Relaxed crystal structures

Ti16F (P-3m1), no spin, relaxed in r2SCAN:
{"group": "P-3m1", "cell": {"a": 5.903, "c": 9.363}, "sites": [["F", "1a", 0, 0, 0], ["Ti", "6i", 0.1726, 0.8274, 0.1343], ["Ti", "2d", "1/3", "2/3", 0.8726], ["Ti", "6i", 0.1667, 0.8333, 0.6275], ["Ti", "2d", "1/3", "2/3", 0.3801]]}
